Relaxed structures: Ia-3 Gd2O3(110) on P42/mnm TiO2(100)

1 cell of Gd2O3(110) on 6 of TiO2(100), with [1-11] along [001]; the film is strained by +4.9% and −4.4% in the plane and +0.0% along its normal. The learned potential PET-MAD placed the film on the substrate, for up to three pairs of terminations. DFT then relaxed up to 6 Å on each side of the interface, with the rest of the substrate held and the rest of the film rigid, and the same atoms of each slab alone.

The interface (40 Gd, 156 O and 48 Ti atoms), relaxed in r2SCAN+rVV10:
244
Lattice="-8.8722 0 0 -2.9574 -9.175 0 0 0 50.4" pbc="T T F"
O -8.874 -7.46 6.775
O -5.917 -7.46 6.775
O -2.959 -7.46 6.775
O -8.874 -2.873 6.775
O -5.917 -2.873 6.775
O -2.959 -2.873 6.775
Ti -10.354 -6.964 7.75
Ti -7.397 -6.964 7.75
Ti -4.44 -6.964 7.75
Ti -7.397 -2.377 7.75
Ti -4.44 -2.377 7.75
Ti -1.482 -2.377 7.75
O -8.87 -5.762 8.532
O -5.912 -5.762 8.532
O -2.955 -5.762 8.532
O -8.87 -1.175 8.532
O -5.912 -1.175 8.532
O -2.955 -1.175 8.532
O -10.35 -8.17 9.118
O -7.392 -8.17 9.118
O -4.435 -8.17 9.118
O -7.393 -3.583 9.118
O -4.435 -3.583 9.118
O -1.478 -3.583 9.118
Ti -8.882 -4.62 9.992
Ti -5.925 -4.62 9.992
Ti -2.967 -4.62 9.992
Ti -5.924 -0.033 9.992
Ti -2.967 -0.033 9.992
Ti -0.01 -0.033 9.992
O -10.352 -5.435 10.887
O -7.394 -5.435 10.887
O -4.437 -5.435 10.887
O -7.394 -0.848 10.887
O -4.437 -0.848 10.887
O -1.479 -0.848 10.887
O -8.872 -7.725 11.401
O -5.914 -7.725 11.401
O -2.957 -7.725 11.401
O -8.872 -3.138 11.401
O -5.914 -3.138 11.401
O -2.957 -3.138 11.401
Ti -10.351 -6.881 12.305
Ti -7.394 -6.881 12.305
Ti -4.436 -6.881 12.305
Ti -7.394 -2.294 12.305
Ti -4.436 -2.294 12.305
Ti -1.479 -2.294 12.305
O -8.872 -5.983 13.203
O -5.915 -5.983 13.203
O -2.957 -5.983 13.203
O -8.872 -1.396 13.203
O -5.915 -1.396 13.203
O -2.957 -1.396 13.203
O -10.351 -8.277 13.701
O -7.394 -8.277 13.701
O -4.436 -8.277 13.701
O -7.394 -3.689 13.701
O -4.436 -3.689 13.701
O -1.479 -3.689 13.701
Ti -8.872 -4.588 14.599
Ti -5.915 -4.588 14.599
Ti -2.957 -4.588 14.599
Ti -5.915 0 14.599
Ti -2.957 0 14.599
Ti 0 0 14.599
O -10.351 -5.485 15.497
O -7.394 -5.485 15.497
O -4.436 -5.485 15.497
O -7.394 -0.898 15.497
O -4.436 -0.898 15.497
O -1.479 -0.898 15.497
O -8.872 -7.779 15.995
O -5.915 -7.779 15.995
O -2.957 -7.779 15.995
O -8.872 -3.192 15.995
O -5.915 -3.192 15.995
O -2.957 -3.192 15.995
Ti -10.351 -6.881 16.893
Ti -7.394 -6.881 16.893
Ti -4.436 -6.881 16.893
Ti -7.394 -2.294 16.893
Ti -4.436 -2.294 16.893
Ti -1.479 -2.294 16.893
O -8.872 -5.983 17.791
O -5.915 -5.983 17.791
O -2.957 -5.983 17.791
O -8.872 -1.396 17.791
O -5.915 -1.396 17.791
O -2.957 -1.396 17.791
O -10.351 -8.277 18.289
O -7.394 -8.277 18.289
O -4.436 -8.277 18.289
O -7.394 -3.689 18.289
O -4.436 -3.689 18.289
O -1.479 -3.689 18.289
Ti -8.872 -4.588 19.187
Ti -5.915 -4.588 19.187
Ti -2.957 -4.588 19.187
Ti -5.915 0 19.187
Ti -2.957 0 19.187
Ti 0 0 19.187
O -7.401 -0.891 20.05
O -10.352 -5.479 20.062
O -7.385 -5.498 20.062
O -4.438 -5.488 20.055
O -4.433 -0.882 20.057
O -1.47 -0.898 20.073
O -8.884 -7.796 20.628
O -5.912 -7.817 20.649
O -8.885 -3.213 20.624
O -5.896 -3.196 20.628
O -2.958 -3.201 20.626
O -2.935 -7.781 20.651
Ti -7.396 -6.981 21.389
Ti -1.482 -2.4 21.407
Ti -4.326 -6.786 21.509
Ti -7.29 -2.218 21.522
Ti -10.386 -6.845 21.586
Ti -4.494 -2.24 21.581
O -8.861 -5.855 22.282
O -5.907 -5.885 22.274
O -8.857 -1.284 22.305
O -5.917 -1.296 22.336
O -2.959 -1.248 22.312
O -2.948 -5.873 22.354
O -4.4 -8.031 22.996
O -7.392 -3.459 22.957
O -4.421 -3.426 23.033
O -1.492 -3.439 23.046
O -10.311 -8.023 23.08
O -7.432 -7.993 23.06
Ti -5.93 -9.13 23.556
Ti -5.913 -4.651 23.557
Ti -8.892 -4.633 23.608
Ti -8.855 -0.056 23.585
Ti -2.901 -4.347 24.215
Ti -8.825 -8.745 24.401
O -7.402 -5.217 24.608
O -1.466 -0.639 24.619
O -4.546 -5.144 24.71
O -10.195 -5.283 24.753
O -7.529 -0.456 24.903
O -4.225 -0.479 24.86
O -2.927 -3.465 25.781
O -8.953 -7.769 25.894
Gd -2.512 -1.376 26.551
O -5.811 -5.956 26.745
Gd -11.14 -8.402 26.821
Gd -7.897 -5.799 26.826
Gd -5.147 -3.832 26.751
O -7.272 -3.568 27.001
O -4.357 -8.745 27.252
O -4.454 -1.72 27.443
Gd -4.98 -6.978 28.417
O -1.539 -2.39 28.393
O -7.43 -0.522 28.364
O -2.559 -6.89 28.499
O -7.241 -7.245 28.663
O -9.026 -4.979 28.71
Gd -2.288 -4.525 28.683
Gd -5.241 -0.09 28.659
O -4.529 -4.647 28.781
Gd -8.191 -2.775 28.793
Gd -11.245 -8.489 30.246
O -4.681 -8.335 30.311
O -4.417 -1.378 30.269
Gd -8.091 -6.066 30.483
O -7.088 -3.922 30.457
Gd -2.146 -1.427 30.487
O -9.072 -8.202 30.581
O -2.579 -3.756 30.76
Gd -4.925 -3.565 30.778
O -8.77 -1.498 30.808
O -2.651 -7.395 32.234
Gd -4.995 -0.175 32.167
O -7.102 -7.078 32.328
O -9.062 -4.947 32.257
Gd -4.943 -7.505 32.393
Gd -7.951 -2.931 32.425
O -4.661 -5.148 32.481
O -5.778 -2.327 32.605
O -2.833 -0.576 32.551
Gd -2.369 -5.096 32.654
O -8.718 -1.421 33.99
O -8.824 -8.587 34.098
Gd -8.233 -6.205 34.076
O -2.877 -3.437 34.175
Gd -11.044 -8.345 34.307
Gd -5.129 -3.758 34.306
O -7.38 -4.081 34.44
O -4.391 -8.104 34.514
Gd -2.025 -1.312 34.538
O -10.414 -6.097 34.622
O -4.482 -5.189 36.007
Gd -7.888 -2.42 35.957
O -7.427 -6.942 36.062
O -5.601 -2.365 36.133
Gd -2.31 -4.589 36.186
Gd -5.317 -0.011 36.221
O -3.156 -0.44 36.286
Gd -5.267 -7.345 36.446
O -1.193 -2.573 36.356
O -7.608 -0.119 36.378
O -10.331 -5.978 37.767
Gd -5.322 -3.935 37.831
O -7.608 -3.751 37.841
O -4.152 -8.496 38.041
Gd -8.089 -6.05 38.096
Gd -2.17 -1.468 38.097
O -3.15 -3.611 38.152
O -8.568 -8.353 38.353
Gd -10.853 -8.167 38.36
O -5.845 -6.127 38.426
Gd -2.026 -4.798 39.695
O -5.617 -2.753 39.738
O -1.179 -2.477 39.845
O -3.182 -0.355 39.777
Gd -7.915 -2.907 39.893
Gd -4.99 -7.526 39.953
O -7.636 -0.585 39.999
O -2.826 -6.938 40.114
O -8.737 -5.191 40.124
Gd -5.363 -0.521 40.129
O -5.754 -5.952 41.496
O -2.929 -3.925 41.512
Gd -2.314 -1.567 41.57
O -8.812 -8.03 41.683
Gd -5.126 -3.721 41.824
O -4.446 -8.64 41.933
Gd -11.097 -8.351 41.902
O -7.344 -3.479 41.974
Gd -7.954 -5.898 42.169
O -4.491 -1.471 42.157
Gd -4.907 -6.801 43.331
O -2.655 -6.716 43.257
Gd -8.219 -9.116 43.449
O -1.476 -2.362 43.435
Gd -2.339 -4.568 43.511
O -7.325 -0.676 43.507
O -6.984 -7.375 43.747
O -9.003 -4.809 43.736
Gd -8.314 -2.708 43.706
O -4.564 -4.633 43.763

The strained slab of Ia-3 Gd2O3(110) alone (40 Gd and 60 O atoms), relaxed in r2SCAN+rVV10:
100
Lattice="-8.8722 0 0 -2.9574 -9.175 0 0 0 30.24" pbc="T T F"
O -5.7 -5.926 6.412
O -2.784 -3.912 6.503
O -8.926 -7.768 6.604
Gd -2.324 -1.723 6.617
O -4.309 -8.856 6.804
Gd -10.983 -8.37 6.814
Gd -5.065 -3.843 6.789
O -7.263 -3.563 6.932
Gd -7.824 -5.868 6.951
O -4.362 -1.561 7.089
Gd -4.891 -7.08 8.148
O -7.391 -0.575 8.327
Gd -8.15 -9.136 8.437
O -2.58 -6.984 8.423
O -1.466 -2.364 8.472
Gd -2.278 -4.606 8.569
O -7.049 -7.122 8.653
O -8.988 -4.998 8.691
O -4.579 -4.744 8.752
Gd -8.133 -2.783 8.784
O -4.38 -1.375 10.117
Gd -11.192 -8.52 10.21
O -4.626 -8.338 10.174
O -7.053 -3.905 10.416
O -8.998 -8.177 10.457
Gd -8.014 -6.049 10.457
Gd -2.129 -1.444 10.472
O -2.578 -3.746 10.723
Gd -4.877 -3.561 10.718
O -8.726 -1.492 10.783
Gd -4.96 -0.171 12.094
O -2.615 -7.391 12.162
O -9.027 -4.943 12.185
Gd -4.907 -7.501 12.32
O -7.066 -7.074 12.255
O -4.625 -5.144 12.408
Gd -7.915 -2.927 12.352
O -5.742 -2.323 12.533
O -2.797 -0.572 12.478
Gd -2.334 -5.092 12.581
O -8.682 -1.416 13.918
O -8.788 -8.583 14.026
Gd -8.198 -6.201 14.003
O -2.841 -3.433 14.103
Gd -11.008 -8.341 14.234
Gd -5.093 -3.754 14.233
O -4.355 -8.1 14.442
O -7.344 -4.077 14.367
O -10.378 -6.093 14.55
Gd -1.989 -1.308 14.466
O -4.447 -5.185 15.934
Gd -7.852 -2.416 15.884
O -7.391 -6.938 15.99
Gd -2.275 -4.585 16.113
O -5.565 -2.361 16.06
Gd -5.281 -0.007 16.148
O -3.12 -0.435 16.214
O -1.158 -2.569 16.284
O -7.573 -0.115 16.305
Gd -5.231 -7.34 16.373
O -10.295 -5.974 17.694
Gd -5.286 -3.931 17.759
O -7.572 -3.747 17.768
O -4.116 -8.492 17.968
Gd -8.053 -6.046 18.024
Gd -2.134 -1.464 18.025
O -3.114 -3.607 18.079
O -8.532 -8.349 18.281
Gd -10.817 -8.163 18.287
O -5.81 -6.123 18.354
Gd -1.99 -4.794 19.622
O -5.581 -2.749 19.666
O -3.146 -0.35 19.705
Gd -7.879 -2.903 19.821
O -1.143 -2.473 19.773
Gd -4.954 -7.522 19.881
O -7.6 -0.58 19.927
O -2.79 -6.934 20.041
O -8.701 -5.187 20.051
Gd -5.327 -0.517 20.057
O -5.718 -5.948 21.424
O -2.893 -3.921 21.439
Gd -2.279 -1.563 21.497
O -8.776 -8.025 21.611
Gd -11.061 -8.347 21.83
Gd -5.09 -3.717 21.752
O -4.41 -8.636 21.86
O -7.308 -3.475 21.902
Gd -7.918 -5.894 22.096
O -4.456 -1.467 22.084
O -2.619 -6.712 23.185
Gd -4.872 -6.797 23.259
Gd -8.183 -9.112 23.377
Gd -2.303 -4.564 23.438
O -1.441 -2.358 23.363
O -7.289 -0.672 23.435
Gd -8.278 -2.704 23.634
O -6.948 -7.37 23.674
O -8.967 -4.805 23.663
O -4.528 -4.629 23.691

The interface (40 Gd, 156 O and 48 Ti atoms), relaxed in r2SCAN+rVV10:
244
Lattice="-8.8722 0 0 -2.9574 -9.175 0 0 0 50.4" pbc="T T F"
O -8.874 -7.46 6.668
O -5.917 -7.46 6.668
O -2.959 -7.46 6.668
O -8.874 -2.873 6.668
O -5.917 -2.873 6.668
O -2.959 -2.873 6.668
Ti -10.354 -6.964 7.643
Ti -7.397 -6.964 7.643
Ti -4.44 -6.964 7.643
Ti -7.397 -2.377 7.643
Ti -4.44 -2.377 7.643
Ti -1.482 -2.377 7.643
O -8.87 -5.762 8.425
O -5.912 -5.762 8.425
O -2.955 -5.762 8.425
O -8.87 -1.175 8.425
O -5.912 -1.175 8.425
O -2.955 -1.175 8.425
O -10.35 -8.17 9.011
O -7.392 -8.17 9.011
O -4.435 -8.17 9.011
O -7.393 -3.583 9.011
O -4.435 -3.583 9.011
O -1.478 -3.583 9.011
Ti -8.882 -4.62 9.885
Ti -5.925 -4.62 9.885
Ti -2.967 -4.62 9.885
Ti -5.924 -0.033 9.885
Ti -2.967 -0.033 9.885
Ti -0.01 -0.033 9.885
O -10.352 -5.435 10.78
O -7.394 -5.435 10.78
O -4.437 -5.435 10.78
O -7.394 -0.848 10.78
O -4.437 -0.848 10.78
O -1.479 -0.848 10.78
O -8.872 -7.725 11.294
O -5.914 -7.725 11.294
O -2.957 -7.725 11.294
O -8.872 -3.138 11.294
O -5.914 -3.138 11.294
O -2.957 -3.138 11.294
Ti -10.351 -6.881 12.198
Ti -7.394 -6.881 12.198
Ti -4.436 -6.881 12.198
Ti -7.394 -2.294 12.198
Ti -4.436 -2.294 12.198
Ti -1.479 -2.294 12.198
O -8.872 -5.983 13.096
O -5.915 -5.983 13.096
O -2.957 -5.983 13.096
O -8.872 -1.396 13.096
O -5.915 -1.396 13.096
O -2.957 -1.396 13.096
O -10.351 -8.277 13.594
O -7.394 -8.277 13.594
O -4.436 -8.277 13.594
O -7.394 -3.689 13.594
O -4.436 -3.689 13.594
O -1.479 -3.689 13.594
Ti -8.872 -4.588 14.492
Ti -5.915 -4.588 14.492
Ti -2.957 -4.588 14.492
Ti -5.915 0 14.492
Ti -2.957 0 14.492
Ti 0 0 14.492
O -10.351 -5.485 15.39
O -7.394 -5.485 15.39
O -4.436 -5.485 15.39
O -7.394 -0.898 15.39
O -4.436 -0.898 15.39
O -1.479 -0.898 15.39
O -8.872 -7.779 15.888
O -5.915 -7.779 15.888
O -2.957 -7.779 15.888
O -8.872 -3.192 15.888
O -5.915 -3.192 15.888
O -2.957 -3.192 15.888
Ti -10.351 -6.881 16.786
Ti -7.394 -6.881 16.786
Ti -4.436 -6.881 16.786
Ti -7.394 -2.294 16.786
Ti -4.436 -2.294 16.786
Ti -1.479 -2.294 16.786
O -8.872 -5.983 17.684
O -5.915 -5.983 17.684
O -2.957 -5.983 17.684
O -8.872 -1.396 17.684
O -5.915 -1.396 17.684
O -2.957 -1.396 17.684
O -10.351 -8.277 18.182
O -7.394 -8.277 18.182
O -4.436 -8.277 18.182
O -7.394 -3.689 18.182
O -4.436 -3.689 18.182
O -1.479 -3.689 18.182
Ti -8.872 -4.588 19.08
Ti -5.915 -4.588 19.08
Ti -2.957 -4.588 19.08
Ti -5.915 0 19.08
Ti -2.957 0 19.08
Ti 0 0 19.08
O -10.353 -5.474 19.966
O -7.398 -5.481 19.966
O -4.43 -5.477 19.978
O -7.391 -0.869 19.97
O -4.444 -0.867 19.965
O -1.473 -0.86 19.951
O -8.865 -7.763 20.513
O -5.907 -7.779 20.539
O -2.972 -7.765 20.531
O -8.869 -3.174 20.48
O -5.917 -3.199 20.505
O -2.964 -3.167 20.499
Ti -7.398 -2.379 21.285
Ti -10.349 -6.896 21.362
Ti -7.389 -6.934 21.405
Ti -4.443 -6.916 21.402
Ti -4.341 -2.241 21.43
Ti -1.533 -2.221 21.466
O -8.882 -5.869 22.239
O -5.931 -5.858 22.208
O -2.938 -5.861 22.249
O -8.861 -1.264 22.225
O -5.923 -1.303 22.207
O -2.963 -1.298 22.224
O -10.319 -8.056 22.829
O -1.472 -3.508 22.795
O -7.403 -8.028 22.921
O -7.427 -3.454 22.879
O -4.426 -3.484 22.906
O -4.434 -8 22.953
Ti -5.901 -0.082 23.508
Ti -5.936 -4.66 23.582
Ti -8.85 -4.646 23.579
Ti -3.003 -4.643 23.593
Ti -8.88 -0.038 23.571
Ti -5.868 -8.854 24.201
O -4.479 -5.341 24.522
O -7.381 -5.224 24.557
O -7.378 -0.562 24.635
O -4.524 -0.645 24.613
O -1.328 -0.649 24.637
O -10.355 -4.992 24.66
O -5.984 -7.957 25.697
Gd -8.229 -1.976 26.575
O -2.628 -6.654 26.694
Gd -7.928 -9.17 26.845
Gd -4.722 -6.164 26.872
Gd -1.77 -4.47 26.951
O -3.912 -4.117 26.971
O -8.374 -4.069 27.117
O -1.555 -2.192 27.05
O -6.101 -1.782 27.07
O -8.639 -7.624 28.217
O -8.379 -0.665 28.386
Gd -4.989 -3.053 28.546
Gd -1.786 -0.621 28.495
Gd -10.91 -7.556 28.605
O -5.889 -5.153 28.579
O -3.992 -0.76 28.591
O -4.352 -7.527 28.796
Gd -8.057 -5.425 28.883
O -10.368 -5.348 29.019
Gd -8.024 -8.835 30.299
O -3.949 -4.093 30.379
O -5.849 -1.906 30.444
O -1.486 -1.655 30.382
Gd -5.043 -6.104 30.509
Gd -8.012 -1.542 30.512
O -8.302 -3.866 30.615
O -10.173 -8.464 30.668
O -7.223 -6.707 30.714
Gd -1.764 -3.95 30.791
O -4.284 -7.618 32.102
Gd -4.768 -2.833 32.188
O -4.178 -0.451 32.211
O -10.125 -5.601 32.287
Gd -7.872 -5.28 32.418
Gd -1.958 -0.693 32.419
O -5.622 -4.958 32.552
O -8.611 -0.934 32.627
Gd -10.977 -7.726 32.65
O -2.588 -2.941 32.735
Gd -5.113 -6.618 34.069
O -8.519 -3.849 34.119
O -7.401 -6.673 34.245
O -5.575 -2.096 34.175
Gd -7.684 -9.027 34.333
Gd -1.819 -4.449 34.298
O -9.845 -8.599 34.399
O -5.393 -8.92 34.49
O -2.936 -6.465 34.468
Gd -7.735 -1.694 34.558
Gd -7.68 -5.103 35.944
O -2.671 -3.06 35.879
O -5.394 -5.287 35.953
Gd -10.831 -7.57 36.209
Gd -4.913 -2.988 36.209
O -8.849 -0.543 36.153
O -9.852 -5.427 36.264
O -7.156 -2.911 36.538
Gd -2.148 -0.871 36.472
O -4.433 -0.685 36.465
O -9.854 -8.679 37.95
O -7.393 -6.231 37.927
Gd -2.091 -4.276 37.859
O -2.942 -6.548 38.02
Gd -5.101 -6.121 38.085
Gd -8.008 -1.52 38.117
O -5.384 -8.478 38.173
O -4.253 -3.874 38.243
Gd -7.675 -8.53 38.346
O -1.309 -2.124 38.297
O -7.244 -3.022 39.618
Gd -10.679 -7.429 39.722
O -10.082 -5.051 39.729
O -4.236 -1.027 39.839
Gd -7.873 -5.295 39.933
Gd -1.978 -0.698 39.94
O -8.6 -0.357 40.044
Gd -5.098 -3.142 40.144
O -5.661 -5.503 40.191
O -8.494 -7.548 40.278
O -5.584 -8.429 41.644
O -2.67 -6.624 41.632
Gd -8.11 -1.971 41.574
O -1.482 -2.096 41.693
Gd -1.78 -4.403 41.83
Gd -7.735 -9.063 41.915
O -8.361 -4.318 41.947
O -3.956 -4.007 41.917
O -5.914 -1.91 41.983
Gd -4.831 -6.245 42.221
O -8.349 -0.514 43.206
O -8.552 -7.537 43.282
Gd -1.726 -0.375 43.333
Gd -10.867 -7.504 43.507
Gd -4.899 -2.966 43.504
Gd -8.111 -5.512 43.722
O -5.988 -4.915 43.707
O -3.763 -1.129 43.669
O -10.261 -5.289 43.838
O -4.133 -7.522 43.895

The strained slab of Ia-3 Gd2O3(110) alone (40 Gd and 60 O atoms), relaxed in r2SCAN+rVV10:
100
Lattice="-8.8722 0 0 -2.9574 -9.175 0 0 0 30.24" pbc="T T F"
O -5.723 -8.335 6.415
O -2.522 -6.692 6.453
Gd -8.116 -2.186 6.481
O -1.45 -2.233 6.649
O -5.951 -1.784 6.587
Gd -7.735 -9.085 6.663
Gd -1.798 -4.54 6.72
O -3.913 -4.228 6.764
Gd -4.693 -6.376 6.872
O -8.334 -4.258 6.866
O -8.563 -7.665 8.066
Gd -1.794 -0.567 8.059
O -8.335 -0.747 8.152
Gd -4.96 -3.066 8.284
Gd -10.819 -7.611 8.407
O -5.883 -5.195 8.419
O -3.986 -0.88 8.424
O -4.174 -7.511 8.737
Gd -8.038 -5.487 8.735
O -10.363 -5.337 8.769
Gd -8.001 -8.903 10.101
O -1.505 -1.636 10.122
O -3.944 -4.082 10.152
O -5.88 -1.951 10.22
Gd -8.052 -1.547 10.31
Gd -5.021 -6.099 10.354
O -8.312 -3.883 10.403
O -10.155 -8.488 10.463
O -7.211 -6.744 10.542
Gd -1.77 -3.922 10.569
O -4.289 -7.631 11.896
Gd -4.774 -2.847 11.982
O -4.183 -0.465 12.004
O -10.13 -5.615 12.081
Gd -7.878 -5.294 12.211
Gd -1.963 -0.707 12.213
O -5.628 -4.971 12.346
Gd -10.983 -7.74 12.444
O -8.617 -0.947 12.42
O -2.594 -2.955 12.528
Gd -5.119 -6.631 13.863
O -8.525 -3.862 13.912
O -7.406 -6.687 14.039
O -5.58 -2.109 13.968
Gd -7.69 -9.04 14.127
Gd -1.825 -4.463 14.092
O -9.851 -8.612 14.192
O -5.399 -8.933 14.284
O -2.942 -6.479 14.262
Gd -7.74 -1.707 14.352
O -5.399 -5.301 15.747
Gd -7.685 -5.117 15.737
O -2.676 -3.074 15.672
O -8.855 -0.556 15.947
Gd -10.837 -7.584 16.003
Gd -4.918 -3.002 16.002
O -9.857 -5.441 16.058
O -7.162 -2.925 16.332
Gd -2.154 -0.885 16.266
O -4.439 -0.699 16.259
O -9.86 -8.693 17.744
O -7.399 -6.245 17.72
Gd -2.097 -4.289 17.653
O -2.948 -6.561 17.814
Gd -5.107 -6.134 17.879
Gd -8.014 -1.534 17.911
O -5.389 -8.491 17.967
O -4.259 -3.888 18.037
Gd -7.68 -8.543 18.14
O -1.314 -2.138 18.091
O -7.249 -3.036 19.412
Gd -10.685 -7.442 19.515
O -10.088 -5.064 19.523
O -4.242 -1.041 19.633
Gd -7.878 -5.308 19.727
Gd -1.984 -0.711 19.733
O -8.606 -0.37 19.837
Gd -5.104 -3.155 19.937
O -5.667 -5.517 19.985
O -8.499 -7.562 20.072
O -5.59 -8.443 21.438
O -2.675 -6.638 21.425
Gd -8.115 -1.984 21.368
O -1.487 -2.11 21.487
Gd -1.786 -4.416 21.623
Gd -7.74 -9.077 21.709
O -8.367 -4.332 21.741
O -3.962 -4.02 21.71
O -5.919 -1.923 21.777
Gd -4.836 -6.258 22.015
O -8.354 -0.527 23
O -8.557 -7.551 23.076
Gd -1.732 -0.389 23.127
Gd -10.873 -7.517 23.301
Gd -4.905 -2.979 23.297
Gd -8.117 -5.526 23.516
O -5.994 -4.928 23.501
O -3.769 -1.143 23.462
O -10.267 -5.303 23.632
O -4.138 -7.536 23.689
